Relaxed structures from a DFT study of the Σ13 (431)[-111] symmetric tilt grain boundary in diamond-cubic C

They can include metastable forms and reference structures, such as a clean host or a free molecule. Learned potentials proposed many of the starting structures, and made any amorphous part.

One form of the boundary (C116), relaxed in r2SCAN:
116
Lattice="6.1662 0 0 2.0554 5.2402 0 0 0 20.4109" pbc="T T T"
C 2.321 2.905 0.004
C 1.805 4.327 0.348
C 6.437 4.321 0.287
C 2.327 0.483 0.721
C 3.874 0.498 0.658
C 1.811 1.888 1.09
C 6.443 1.891 1.058
C 4.36 3.283 1.288
C 5.932 3.303 1.293
C 3.834 4.67 1.724
C 2.332 4.751 1.799
C 4.379 0.916 2.06
C 5.932 0.923 2.186
C 3.874 2.328 2.384
C 2.348 2.324 2.517
C 6.503 3.741 2.597
C 1.809 3.747 2.814
C 5.92 5.066 2.923
C 4.432 4.601 3.09
C 4.453 3.061 3.575
C 5.934 2.952 3.694
C 6.447 1.552 3.764
C 1.829 1.591 3.851
C 2.314 0.216 4.3
C 3.833 0.075 4.394
C 1.754 3.913 4.558
C 6.4 3.913 4.77
C 2.303 2.561 4.94
C 3.853 2.59 4.927
C 5.914 1.112 5.221
C 4.397 1.15 5.264
C 2.298 4.958 5.581
C 3.814 4.977 5.63
C 4.348 3.559 6.005
C 5.894 3.525 6.08
C 1.792 2.14 6.339
C 6.421 2.118 6.343
C 2.298 0.733 6.679
C 3.853 0.734 6.683
C 7.947 4.553 7.026
C 6.413 4.556 7.075
C 2.298 3.15 7.39
C 3.836 3.15 7.39
C 4.357 1.73 7.731
C 5.9 1.716 7.74
C 0.246 0.318 8.084
C 1.789 0.326 8.072
C 4.354 4.158 8.431
C 5.899 4.156 8.463
C 1.784 2.745 8.792
C 6.417 2.739 8.801
C 2.299 1.327 9.113
C 3.844 1.327 9.123
C 6.41 5.158 9.509
C 7.95 5.157 9.497
C 2.297 3.761 9.849
C 3.843 3.755 9.815
C 4.362 2.347 10.145
C 5.9 2.335 10.209
C 1.784 0.92 10.493
C 6.417 0.913 10.553
C 4.347 4.743 10.864
C 5.894 4.757 10.926
C 1.778 3.349 11.264
C 6.411 3.352 11.296
C 2.29 1.937 11.498
C 3.861 1.957 11.494
C 4.387 0.571 11.929
C 5.89 0.489 12.005
C 3.843 4.325 12.266
C 2.29 4.318 12.392
C 4.348 2.912 12.59
C 5.873 2.916 12.722
C 1.719 1.499 12.803
C 6.412 1.493 13.02
C 2.301 0.174 13.128
C 3.79 0.639 13.296
C 3.769 2.179 13.78
C 2.288 2.288 13.9
C 1.775 3.688 13.97
C 6.392 3.649 14.056
C 5.908 5.024 14.506
C 4.389 5.166 14.599
C 6.467 1.327 14.764
C 1.822 1.328 14.976
C 4.368 2.65 15.133
C 5.918 2.679 15.146
C 2.307 4.129 15.426
C 3.825 4.09 15.47
C 4.407 0.264 15.835
C 5.923 0.282 15.786
C 3.874 1.682 16.211
C 2.328 1.715 16.286
C 1.801 3.122 16.548
C 6.429 3.1 16.545
C 4.369 4.506 16.889
C 5.923 4.507 16.884
C 0.275 0.687 17.232
C 1.809 0.684 17.28
C 4.386 2.091 17.595
C 5.923 2.091 17.595
C 2.321 3.524 17.945
C 3.864 3.51 17.937
C 6.433 4.914 18.277
C 7.976 4.922 18.29
C 3.867 1.082 18.636
C 2.323 1.084 18.669
C 1.805 2.502 19.006
C 6.437 2.495 18.997
C 4.377 3.913 19.328
C 5.922 3.914 19.319
C 0.272 0.083 19.702
C 1.811 0.083 19.715
C 4.379 1.485 20.021
C 5.925 1.479 20.054
C 3.86 2.893 20.351

One form of the boundary (C232), relaxed in r2SCAN:
232
Lattice="10.2769 -5.2402 0 2.0554 5.2402 0 0 0 20.4083" pbc="T T T"
C 4.373 -1.398 0.032
C 5.92 -1.393 0.023
C 10.526 -1.431 0.011
C 2.312 -0.013 0.339
C 8.487 0.006 0.346
C 10.012 -0.006 0.347
C 3.854 0.013 0.354
C 10.523 -3.847 0.67
C 1.793 1.398 0.66
C 6.429 1.439 0.714
C 7.972 1.431 0.682
C 8.479 -2.423 1.056
C 10.013 -2.436 1.061
C 4.371 2.824 1.05
C 5.92 2.845 1.071
C 6.434 -0.989 1.415
C 7.972 -1.016 1.413
C 2.302 4.204 1.363
C 3.853 4.21 1.392
C 10.007 -4.871 1.689
C 4.369 0.428 1.753
C 5.91 0.434 1.756
C 10.528 0.389 1.757
C 2.308 1.803 2.037
C 7.957 -3.428 2.118
C 3.849 1.829 2.103
C 8.486 1.833 2.072
C 1.793 3.206 2.412
C 10.525 -2.05 2.478
C 4.377 -1.975 2.462
C 5.935 -1.976 2.462
C 2.316 -0.619 2.791
C 3.866 -0.575 2.804
C 8.493 -0.613 2.825
C 10.016 -0.636 2.842
C 10.506 -4.499 3.038
C 1.803 0.775 3.033
C 7.967 0.814 3.076
C 6.423 0.861 3.141
C 9.978 -3.124 3.492
C 5.886 2.291 3.507
C 8.476 -3.031 3.572
C 4.373 2.261 3.551
C 2.29 3.6 3.811
C 6.486 -1.537 3.889
C 3.841 3.634 3.92
C 8.007 -1.599 3.959
C 12.067 -0.232 4.127
C 4.394 -0.122 4.202
C 5.936 -0.092 4.222
C 10.538 -0.233 4.265
C 2.383 1.179 4.336
C 8.464 1.232 4.386
C 3.857 1.225 4.557
C 9.984 1.196 4.6
C 5.896 -2.582 4.743
C 1.795 2.48 4.679
C 10.59 -3.242 4.849
C 6.428 2.813 4.832
C 3.886 -1.041 5.295
C 0.341 0.444 5.318
C 2.334 -1.078 5.405
C 1.823 0.33 5.412
C 8.501 -1.078 5.492
C 7.989 0.33 5.485
C 10.052 -1.041 5.601
C 6.507 0.444 5.579
C 6.479 1.998 6.048
C 10.539 -2.427 6.065
C 5.906 -2.76 6.218
C 1.786 2.658 6.154
C 7.968 -4.015 6.34
C 3.817 1.196 6.297
C 2.298 1.232 6.511
C 4.372 -0.233 6.632
C 8.549 1.179 6.561
C 10.561 -0.122 6.695
C 12.103 -0.092 6.675
C 5.901 -0.232 6.77
C 3.896 3.641 6.938
C 7.952 -1.606 6.977
C 2.375 3.703 7.008
C 6.401 -1.64 7.086
C 8.484 -2.979 7.346
C 4.365 2.209 7.324
C 9.997 -2.949 7.389
C 5.868 2.116 7.405
C 10.534 -4.379 7.756
C 1.801 0.814 7.821
C 6.395 0.741 7.859
C 7.97 0.775 7.864
C 2.327 -0.613 8.072
C 3.85 -0.636 8.055
C 8.482 -0.619 8.106
C 10.032 -0.575 8.093
C 4.359 -2.05 8.419
C 10.544 -1.975 8.434
C 1.824 3.265 8.435
C 5.904 -2.034 8.485
C 7.96 -3.411 8.793
C 2.32 1.833 8.825
C 3.846 1.812 8.779
C 8.474 1.803 8.86
C 10.021 -4.806 9.141
C 4.362 0.389 9.139
C 10.535 0.428 9.144
C 5.896 0.37 9.207
C 6.413 -1.037 9.534
C 7.963 -1.03 9.505
C 3.862 4.225 9.484
C 2.323 4.251 9.482
C 8.482 -2.416 9.847
C 10.03 -2.395 9.826
C 4.368 2.817 9.841
C 5.902 2.804 9.836
C 10.54 -3.802 10.183
C 1.806 1.431 10.215
C 6.412 1.393 10.227
C 7.959 1.398 10.237
C 3.846 -0.006 10.55
C 10.02 0.013 10.543
C 2.32 0.006 10.551
C 8.478 -0.013 10.558
C 4.36 -1.431 10.886
C 5.903 -1.439 10.918
C 10.539 -1.398 10.864
C 1.809 3.847 10.874
C 6.413 -2.845 11.275
C 7.961 -2.824 11.254
C 2.32 2.436 11.265
C 3.854 2.423 11.26
C 8.48 -4.21 11.596
C 10.03 -4.204 11.567
C 4.36 1.016 11.617
C 5.898 0.989 11.619
C 2.326 4.871 11.894
C 1.804 -0.389 11.962
C 6.422 -0.434 11.961
C 7.963 -0.428 11.957
C 10.024 -1.803 12.241
C 3.846 -1.833 12.276
C 8.483 -1.829 12.308
C 4.375 3.428 12.322
C 10.539 -3.206 12.616
C 6.398 1.976 12.666
C 7.955 1.975 12.667
C 1.807 2.05 12.682
C 2.316 0.636 13.046
C 3.839 0.613 13.029
C 8.466 0.575 13.008
C 10.017 0.619 12.995
C 10.529 -0.775 13.237
C 1.827 4.499 13.242
C 5.909 -0.861 13.345
C 4.365 -0.814 13.28
C 6.446 -2.291 13.712
C 2.354 3.124 13.696
C 7.959 -2.261 13.755
C 3.856 3.031 13.777
C 10.042 -3.6 14.015
C 8.492 -3.634 14.124
C 5.846 1.537 14.093
C 4.325 1.599 14.163
C 0.265 0.232 14.331
C 6.396 0.092 14.426
C 7.938 0.122 14.406
C 9.949 -1.179 14.54
C 1.794 0.233 14.469
C 3.868 -1.232 14.59
C 2.349 -1.196 14.804
C 8.475 -1.225 14.761
C 10.537 -2.48 14.883
C 6.436 2.582 14.947
C 5.904 -2.813 15.036
C 1.742 3.242 15.053
C 11.991 -0.444 15.522
C 8.446 1.041 15.5
C 10.509 -0.33 15.616
C 9.998 1.078 15.609
C 4.343 -0.33 15.689
C 3.832 1.078 15.696
C 5.825 -0.444 15.784
C 2.28 1.041 15.806
C 5.853 -1.998 16.252
C 1.794 2.427 16.269
C 10.547 -2.658 16.358
C 6.427 2.76 16.422
C 8.515 -1.196 16.501
C 4.365 4.015 16.544
C 10.034 -1.232 16.715
C 3.783 -1.179 16.765
C 7.96 0.233 16.836
C 0.23 0.092 16.879
C 1.772 0.122 16.899
C 6.431 0.232 16.974
C 8.436 -3.641 17.142
C 9.957 -3.703 17.212
C 4.381 1.606 17.181
C 5.931 1.64 17.29
C 7.967 -2.209 17.529
C 3.848 2.979 17.55
C 6.465 -2.116 17.609
C 2.336 2.949 17.594
C 10.531 -0.814 18.025
C 1.798 4.379 17.96
C 4.363 -0.775 18.069
C 5.938 -0.741 18.063
C 2.3 0.575 18.297
C 3.851 0.619 18.31
C 8.482 0.636 18.259
C 10.005 0.613 18.276
C 10.508 -3.265 18.639
C 1.789 1.975 18.639
C 7.973 2.05 18.623
C 6.429 2.034 18.689
C 8.486 -1.812 18.983
C 10.012 -1.833 19.029
C 4.372 3.411 18.998
C 3.858 -1.803 19.064
C 1.797 -0.428 19.348
C 7.971 -0.389 19.344
C 2.311 4.806 19.345
C 6.437 -0.37 19.412
C 10.009 -4.251 19.686
C 8.471 -4.225 19.688
C 4.369 1.03 19.709
C 5.919 1.037 19.738
C 6.43 -2.804 20.04
C 7.965 -2.817 20.045
C 2.302 2.395 20.03
C 3.851 2.416 20.051
C 1.792 3.802 20.387

The cleaved cell (C116), relaxed in r2SCAN:
116
Lattice="6.1662 0 0 2.0554 5.2402 0 0 0 33.4109" pbc="T T F"
C 1.513 1.429 6.78
C 3.811 0.211 6.866
C 2.335 0.323 6.95
C 4.634 1.437 7.06
C 1.71 3.987 7.2
C 6.453 4.208 7.205
C 3.847 2.513 7.437
C 2.266 2.59 7.385
C 6.171 1.212 7.602
C 2.325 4.998 8.095
C 3.834 4.899 8.151
C 4.353 3.51 8.456
C 5.871 3.544 8.457
C 6.43 2.158 8.8
C 1.797 2.159 8.883
C 2.287 0.716 9.223
C 3.765 0.662 9.365
C 7.935 4.582 9.538
C 6.393 4.55 9.56
C 3.832 3.129 9.885
C 2.299 3.162 9.897
C 4.342 1.72 10.237
C 5.883 1.728 10.221
C 0.221 0.327 10.594
C 1.755 0.315 10.601
C 4.34 4.142 10.934
C 5.883 4.128 10.968
C 1.771 2.744 11.302
C 6.4 2.729 11.304
C 2.281 1.323 11.63
C 3.83 1.323 11.648
C 6.393 5.148 12.016
C 7.928 5.158 12.008
C 3.826 3.744 12.324
C 2.28 3.758 12.357
C 4.345 2.34 12.663
C 5.884 2.326 12.72
C 1.766 0.914 13.007
C 6.398 0.907 13.067
C 4.33 4.735 13.373
C 5.876 4.748 13.435
C 1.761 3.343 13.775
C 6.394 3.344 13.805
C 2.272 1.931 14.012
C 3.844 1.95 14.01
C 4.37 0.562 14.441
C 5.872 0.482 14.517
C 3.825 4.316 14.777
C 2.272 4.31 14.903
C 4.33 2.905 15.104
C 5.856 2.908 15.234
C 1.701 1.492 15.316
C 6.394 1.485 15.532
C 2.283 0.166 15.64
C 3.772 0.631 15.808
C 3.751 2.171 16.295
C 2.27 2.279 16.413
C 1.757 3.679 16.481
C 6.374 3.641 16.567
C 5.889 5.015 17.019
C 4.371 5.156 17.111
C 6.449 1.318 17.276
C 1.804 1.317 17.488
C 4.35 2.641 17.647
C 5.9 2.671 17.656
C 2.289 4.119 17.937
C 3.807 4.081 17.982
C 4.389 0.254 18.35
C 5.905 0.273 18.298
C 3.855 1.671 18.727
C 2.309 1.704 18.799
C 1.783 3.113 19.056
C 6.41 3.092 19.053
C 4.351 4.496 19.403
C 5.905 4.498 19.398
C 6.423 0.677 19.742
C 1.791 0.672 19.794
C 4.367 2.08 20.114
C 5.903 2.085 20.1
C 2.303 3.513 20.45
C 3.847 3.5 20.452
C 6.415 4.905 20.796
C 7.96 4.908 20.798
C 2.305 1.072 21.184
C 3.845 1.067 21.162
C 1.783 2.493 21.503
C 6.416 2.488 21.493
C 5.906 3.909 21.838
C 4.361 3.903 21.851
C 0.256 0.068 22.207
C 1.803 0.072 22.238
C 5.901 1.464 22.526
C 4.36 1.468 22.556
C 2.298 2.9 22.902
C 3.819 2.877 22.865
C 1.806 4.314 23.272
C 6.423 4.313 23.27
C 2.337 0.485 23.67
C 3.875 0.49 23.655
C 6.416 1.885 23.899
C 1.783 1.91 23.961
C 5.823 3.227 24.09
C 4.321 3.255 24.223
C 3.906 4.67 24.693
C 2.368 4.751 24.719
C 6.015 0.935 25.048
C 4.421 0.916 25.13
C 2.113 2.341 25.428
C 3.864 2.311 25.43
C 1.794 3.77 25.661
C 4.715 4.542 26
C 0.674 1.671 26.145
C 5.981 5.099 26.081
C 4.737 3.115 26.406
C 6.871 4.024 26.431
C 6.107 2.775 26.63

The cleaved cell (C116), relaxed in r2SCAN with forces of up to 0.28 eV/Å left:
116
Lattice="6.1662 0 0 2.0554 5.2402 0 0 0 33.4109" pbc="T T F"
C 3.628 4.278 6.97
C 4.436 3.201 7.187
C 6.752 4.364 7.283
C 1.686 1.58 7.394
C 6.499 1.797 7.442
C 5.93 3.172 7.478
C 2.295 0.205 7.563
C 3.891 0.198 7.561
C 2.099 4.076 7.76
C 2.338 2.615 8.221
C 3.829 2.51 8.325
C 4.369 1.137 8.607
C 5.889 1.103 8.633
C 2.353 4.979 8.961
C 3.881 4.986 9.039
C 5.829 3.423 9.343
C 4.333 3.527 9.393
C 6.4 2.099 9.722
C 1.777 2.159 9.683
C 2.318 0.74 10.034
C 3.847 0.7 10.011
C 1.786 4.534 10.349
C 6.411 4.517 10.314
C 2.289 3.138 10.735
C 3.824 3.122 10.754
C 4.357 1.699 11.076
C 5.895 1.695 11.105
C 0.238 0.296 11.429
C 1.785 0.31 11.42
C 4.351 4.136 11.773
C 5.894 4.119 11.767
C 1.776 2.725 12.136
C 6.41 2.716 12.147
C 2.293 1.305 12.459
C 3.839 1.298 12.461
C 6.407 5.129 12.829
C 7.945 5.132 12.835
C 2.292 3.738 13.19
C 3.84 3.733 13.158
C 4.357 2.322 13.485
C 5.894 2.314 13.553
C 1.779 0.896 13.835
C 6.411 0.89 13.894
C 4.343 4.718 14.205
C 5.889 4.729 14.257
C 1.774 3.325 14.605
C 6.405 3.328 14.637
C 2.284 1.913 14.84
C 3.856 1.932 14.833
C 4.382 0.545 15.264
C 5.884 0.465 15.344
C 3.838 4.3 15.606
C 2.285 4.293 15.732
C 4.343 2.887 15.929
C 1.713 1.474 16.144
C 5.868 2.892 16.063
C 6.407 1.468 16.36
C 2.296 0.149 16.469
C 3.785 0.613 16.633
C 3.764 2.154 17.119
C 2.283 2.263 17.239
C 1.771 3.664 17.308
C 6.388 3.625 17.396
C 5.904 5 17.845
C 4.385 5.141 17.939
C 6.463 1.302 18.107
C 1.817 1.303 18.316
C 4.364 2.625 18.472
C 5.914 2.656 18.486
C 2.303 4.104 18.764
C 3.821 4.065 18.809
C 5.919 0.256 19.13
C 4.404 0.24 19.176
C 2.323 1.69 19.625
C 3.869 1.658 19.55
C 1.797 3.1 19.882
C 6.426 3.077 19.884
C 4.365 4.481 20.23
C 5.92 4.486 20.226
C 0.271 0.66 20.58
C 1.806 0.654 20.619
C 4.381 2.07 20.935
C 5.919 2.065 20.933
C 2.318 3.499 21.275
C 3.856 3.487 21.279
C 6.43 4.896 21.625
C 7.972 4.893 21.646
C 2.318 1.054 22.002
C 3.866 1.072 21.98
C 1.808 2.464 22.31
C 6.437 2.467 22.327
C 4.369 3.901 22.679
C 5.904 3.887 22.652
C 0.269 0.048 23.099
C 1.811 0.058 23.074
C 4.399 1.505 23.371
C 5.927 1.469 23.396
C 2.313 2.866 23.691
C 3.857 2.923 23.728
C 6.413 4.293 24.014
C 1.742 4.191 24.069
C 3.906 0.511 24.368
C 2.378 0.503 24.455
C 1.803 1.87 24.779
C 6.45 1.905 24.803
C 5.91 3.276 25.084
C 4.418 3.38 25.191
C 4.181 4.842 25.654
C 4.376 0.97 25.845
C 5.971 0.965 25.848
C 1.845 3.939 25.933
C 3.767 2.346 26.016
C 2.413 2.563 25.97
C 2.666 5.132 26.128
C 6.517 3.968 26.222
C 5.709 5.044 26.44
